Relaxed surfaces of MnP4 (C2/c)

Miller indices refer to the conventional cell with roughly a = 10.5 Å, b = 5.1 Å, c = 21.7 Å, beta = 94.9°. A slab's termination, or an adsorbate's site, needn't be the most stable one. Unless it was free, the lattice is the bulk crystal's, which may come from another functional.

A (001) slab (8 Mn and 32 P atoms), relaxed in r2SCAN:
40
Lattice="5.0841 0 0 -2.542 5.2374 0 0 0 34.4589" pbc="T T F"
P 2.071 3.822 7.277
P 2.032 0.696 7.413
Mn 3.503 2.214 8.008
P -0.011 3.849 7.986
P -0.044 0.597 8.101
P 3.001 2.52 10.049
P 0.397 4.526 10.129
Mn 4.472 0.893 10.311
P 0.935 2.44 10.741
P -1.669 4.502 10.993
P 4.193 0.72 12.602
P 1.556 2.798 12.87
Mn -1.955 4.323 13.334
P 2.119 0.689 13.421
P -0.487 2.673 13.623
P 2.576 1.371 15.475
P 2.624 4.647 15.493
Mn -1.026 2.977 15.744
P 0.523 4.532 16.143
P 0.611 1.401 16.479
P 3.153 2.919 17.98
P 0.523 5.025 18.315
Mn 1.516 1.343 18.715
P 0.034 2.949 18.984
P 2.624 4.911 18.966
P 2.055 1.647 20.836
P -0.423 3.631 21.038
Mn -1.955 5.234 21.124
P 4.098 1.522 21.588
P 1.651 3.6 21.857
P -1.669 5.055 23.466
P 3.477 1.88 23.718
Mn 1.93 3.427 24.148
P 0.397 5.031 24.33
P 0.459 1.8 24.41
P 2.498 3.723 26.358
P 2.531 0.471 26.473
Mn 0.96 2.106 26.451
P -0.51 3.624 27.046
P 4.613 0.498 27.182

A (001) slab (8 Mn and 32 P atoms), relaxed in r2SCAN:
40
Lattice="5.0841 0 0 -2.542 5.2374 0 0 0 34.3691" pbc="T T F"
P -0.835 2.51 7.205
P 1.635 4.643 7.395
P 2.154 2.531 7.891
Mn 0.562 0.901 8.002
P -0.438 4.512 8.084
P 2.593 3.199 9.97
P 0.109 1.233 10.068
Mn -0.995 4.804 10.282
P 3.079 1.13 10.676
P 0.64 3.242 11.008
P -1.913 4.75 12.502
P 3.083 1.622 12.843
Mn 1.535 3.179 13.254
P 0.1 1.507 13.495
P 0.053 4.784 13.514
P 2.072 3.475 15.372
P 2.135 0.224 15.569
Mn 0.597 1.826 15.662
P -0.968 3.357 16.117
P 4.212 0.188 16.389
P 0.872 1.647 17.98
P -1.574 3.715 18.252
Mn 4.487 0.009 18.708
P 2.949 1.611 18.801
P 0.47 3.597 18.997
P -0.1 0.328 20.874
P 2.489 2.289 20.855
Mn 1.007 3.894 21.115
P 2.001 0.213 21.527
P -0.629 2.323 21.867
P 1.902 3.831 23.361
P 2.005 0.705 23.693
Mn 3.537 2.269 24.087
P -0.109 0.602 24.301
P -0.051 3.873 24.399
P 2.98 2.56 26.286
Mn 4.522 0.934 26.367
P 0.388 4.542 26.478
P 0.907 2.43 26.974
P -1.707 4.562 27.164
